Relaxed structures: P42/mnm MoO2(101) on P-62m CaP(10-10)

3 cells of MoO2(101) on 2 of CaP(10-10), with [10-1] along [0001]; the film is strained by +3.5% and +1.7% in the plane and −1.8% along its normal. The learned potential PET-MAD placed the film on the substrate, for up to three pairs of terminations. DFT then relaxed up to 6 Å on each side of the interface, with the rest of the substrate held and the rest of the film rigid, and the same atoms of each slab alone.

The interface (48 Ca, 30 Mo, 60 O and 48 P atoms), relaxed in r2SCAN+rVV10:
186
Lattice="5.7042 0 0 0 15.2519 0 0 0 50.4" pbc="T T F"
Ca 2.852 5.466 7.148
Ca 2.852 13.092 7.148
P 1.105 7.566 7.182
P 4.591 7.575 7.181
P 1.105 15.192 7.182
P 4.591 15.201 7.181
Ca 0.001 2.434 7.424
Ca 0.001 10.06 7.424
Ca 2.852 1.046 9.315
P 1.726 3.79 9.268
P 3.979 3.786 9.265
Ca 2.852 8.672 9.315
P 1.726 11.416 9.268
P 3.979 11.412 9.265
Ca 5.702 6.144 9.384
Ca 5.702 13.77 9.384
Ca 0 2.622 11.378
Ca 0 10.248 11.378
P 1.147 0 11.528
P 4.557 0 11.528
P 1.147 7.626 11.528
P 4.557 7.626 11.528
Ca 2.852 5.176 11.688
Ca 2.852 12.802 11.688
Ca 2.852 1.363 13.57
Ca 2.852 8.989 13.57
P 1.147 3.813 13.729
P 4.557 3.813 13.729
P 1.147 11.439 13.729
P 4.557 11.439 13.729
Ca 0 6.451 13.896
Ca 0 14.077 13.896
P 1.734 0 15.931
P 3.97 0 15.931
Ca 0 2.349 15.931
Ca 2.852 4.9 15.931
P 1.734 7.626 15.931
P 3.97 7.626 15.931
Ca 0 9.975 15.931
Ca 2.852 12.526 15.931
Ca 0 6.451 17.966
Ca 0 14.077 17.966
P 1.147 3.813 18.132
P 4.557 3.813 18.132
P 1.147 11.439 18.132
P 4.557 11.439 18.132
Ca 2.852 1.363 18.292
Ca 2.852 8.989 18.292
Ca 2.852 5.176 20.174
Ca 2.852 12.802 20.174
P 1.147 0 20.334
P 4.557 0 20.334
P 1.147 7.626 20.334
P 4.557 7.626 20.334
Ca 0 2.638 20.501
Ca 0 10.264 20.501
Ca 2.852 1.087 22.535
P 1.734 3.813 22.535
P 3.97 3.813 22.535
Ca 0 6.162 22.535
Ca 2.852 8.713 22.535
P 1.734 11.439 22.535
P 3.97 11.439 22.535
Ca 0 13.788 22.535
Ca 0 2.638 24.57
Ca 0 10.264 24.57
P 1.147 0 24.737
P 4.557 0 24.737
P 1.147 7.626 24.737
P 4.557 7.626 24.737
Ca 2.852 5.176 24.896
Ca 2.852 12.802 24.896
Ca 2.831 9.036 26.669
Ca 2.869 1.304 26.846
P 4.53 11.538 26.837
P 1.158 11.532 26.892
P 1.117 3.696 26.991
P 4.55 3.71 27
Ca 0.005 6.35 27.073
Ca 0.018 14.119 27.178
Ca 5.618 9.786 28.588
Ca 2.755 4.938 28.935
P 3.958 7.553 28.902
P 1.761 7.664 29.006
P 4.03 15.197 29.238
P 1.802 0.071 29.27
Ca 0.051 2.378 29.5
Ca 2.723 12.495 29.53
P 5.305 11.381 30.812
P 3.547 10.124 31.028
P 0.496 5.283 31.239
P 4.28 4.119 31.363
Ca 0.106 14.303 31.393
Ca 3.286 6.76 31.531
Ca 0.477 8.887 31.485
Ca 3.327 1.236 31.731
O 5.656 1.367 31.848
O 1.768 12.708 31.861
O 4.765 7.723 32.892
O 1.941 8.026 32.88
O 2.117 2.765 32.979
O 4.567 12.962 32.997
Mo 0.381 11.841 33.088
Mo 3.457 9.26 33.241
Mo 0.557 6.534 33.272
O 2.136 15.237 33.315
Mo 0.796 1.39 33.491
Mo 3.356 4.118 33.523
Mo 2.541 13.126 33.644
O 2.396 5.683 33.905
O 5.267 10.151 33.873
O 2.484 10.954 33.875
O 5.225 5.023 34.06
O 5.35 0.088 34.173
O 3.76 2.891 34.97
O 0.841 12.858 34.999
O 0.74 2.503 35.092
O 0.7 7.63 35.167
O 3.547 8.195 35.173
O 3.563 13.302 35.301
Mo 5.283 9.107 35.819
Mo 5.259 14.268 35.835
Mo 2.443 1.525 35.905
Mo 5.305 4.083 35.862
Mo 2.442 6.714 35.853
Mo 2.373 11.696 35.851
O 1.234 0.1 36.345
O 1.203 5.185 36.342
O 1.164 10.269 36.325
O 4.009 10.628 36.347
O 4.039 0.449 36.416
O 4.028 5.525 36.367
O 2.033 2.654 37.418
O 4.877 2.986 37.456
O 2.025 7.74 37.472
O 4.874 8.082 37.46
O 2.001 12.77 37.477
O 4.901 13.134 37.455
Mo 3.635 1.552 38.001
Mo 0.783 4.093 38.001
Mo 3.635 6.635 38.001
Mo 0.783 9.177 38.001
Mo 3.635 11.719 38.001
Mo 0.783 14.261 38.001
O 2.47 0.023 38.696
O 5.321 0.531 38.701
O 2.47 5.107 38.696
O 5.321 5.615 38.701
O 2.47 10.191 38.696
O 5.321 10.699 38.701
O 3.633 2.581 39.761
O 0.779 3.061 39.761
O 3.633 7.665 39.761
O 0.779 8.145 39.761
O 3.633 12.749 39.761
O 0.779 13.229 39.761
Mo 5.338 1.617 40.468
Mo 2.486 4.021 40.467
Mo 5.338 6.701 40.468
Mo 2.486 9.105 40.467
Mo 5.338 11.785 40.468
Mo 2.486 14.189 40.467
O 4.081 0.11 40.994
O 1.227 0.443 40.99
O 4.081 5.194 40.994
O 1.227 5.527 40.99
O 4.081 10.278 40.994
O 1.227 10.611 40.99
O 4.983 2.666 42.182
O 2.13 2.971 42.175
O 4.983 7.75 42.182
O 2.13 8.056 42.175
O 4.983 12.834 42.182
O 2.13 13.139 42.175
Mo 0.831 1.372 42.597
Mo 3.685 4.263 42.6
Mo 0.831 6.456 42.597
Mo 3.685 9.347 42.6
Mo 0.831 11.54 42.597
Mo 3.685 14.431 42.6
O 5.283 0.173 43.285
O 2.433 0.384 43.284
O 5.283 5.257 43.285
O 2.433 5.468 43.284
O 5.283 10.341 43.285
O 2.433 10.552 43.284

The strained slab of P42/mnm MoO2(101) alone (30 Mo and 60 O atoms), relaxed in r2SCAN+rVV10:
90
Lattice="5.7042 0 0 0 15.2519 0 0 0 24" pbc="T T F"
O 1.94 2.8 6.846
O 4.792 2.752 6.846
O 4.791 7.836 6.846
O 1.939 7.884 6.845
O 4.791 12.92 6.846
O 1.939 12.968 6.845
Mo 0.469 1.644 7.37
Mo 3.321 3.908 7.371
Mo 0.468 6.728 7.37
Mo 3.32 8.991 7.371
Mo 0.468 11.812 7.37
Mo 3.32 14.075 7.371
O 5.274 0.075 7.917
O 2.422 0.392 7.917
O 5.273 5.159 7.916
O 2.422 5.476 7.917
O 5.274 10.243 7.917
O 2.422 10.561 7.917
O 0.652 2.543 9.07
O 3.503 3.008 9.07
O 0.652 7.627 9.07
O 3.504 8.092 9.07
O 0.652 12.711 9.07
O 3.504 13.176 9.07
Mo 2.346 1.49 9.782
Mo 5.198 4.061 9.782
Mo 2.346 6.574 9.782
Mo 5.198 9.145 9.782
Mo 2.346 11.658 9.782
Mo 5.198 14.229 9.782
O 1.111 0.062 10.294
O 3.963 0.405 10.294
O 1.11 5.146 10.294
O 3.963 5.489 10.294
O 1.11 10.23 10.294
O 3.963 10.573 10.294
O 1.931 2.601 11.377
O 4.783 2.95 11.377
O 1.931 7.685 11.377
O 4.783 8.033 11.377
O 1.931 12.769 11.377
O 4.783 13.117 11.377
Mo 3.539 1.505 11.924
Mo 0.688 4.047 11.924
Mo 3.539 6.589 11.924
Mo 0.688 9.131 11.924
Mo 3.539 11.673 11.924
Mo 0.688 14.215 11.924
O 5.225 0.485 12.624
O 2.374 5.061 12.62
O 5.225 5.569 12.624
O 2.374 10.145 12.62
O 5.225 10.653 12.624
O 2.374 15.229 12.62
O 3.537 2.535 13.684
O 0.683 3.015 13.684
O 3.537 7.619 13.684
O 0.683 8.099 13.684
O 3.537 12.703 13.684
O 0.683 13.183 13.684
Mo 5.242 1.57 14.391
Mo 2.39 3.974 14.39
Mo 5.242 6.654 14.391
Mo 2.39 9.058 14.39
Mo 5.242 11.738 14.391
Mo 2.39 14.142 14.39
O 3.985 0.064 14.918
O 1.131 0.397 14.914
O 3.985 5.148 14.918
O 1.131 5.481 14.914
O 3.985 10.232 14.918
O 1.131 10.565 14.914
O 4.887 2.619 16.105
O 2.034 2.925 16.098
O 4.887 7.703 16.105
O 2.034 8.009 16.098
O 4.887 12.787 16.105
O 2.034 13.093 16.098
Mo 0.735 1.326 16.52
Mo 3.589 4.216 16.523
Mo 0.735 6.41 16.52
Mo 3.589 9.3 16.523
Mo 0.735 11.494 16.52
Mo 3.589 14.384 16.523
O 5.187 0.126 17.208
O 2.337 0.338 17.207
O 5.187 5.21 17.208
O 2.337 5.422 17.207
O 5.187 10.294 17.208
O 2.337 10.506 17.207
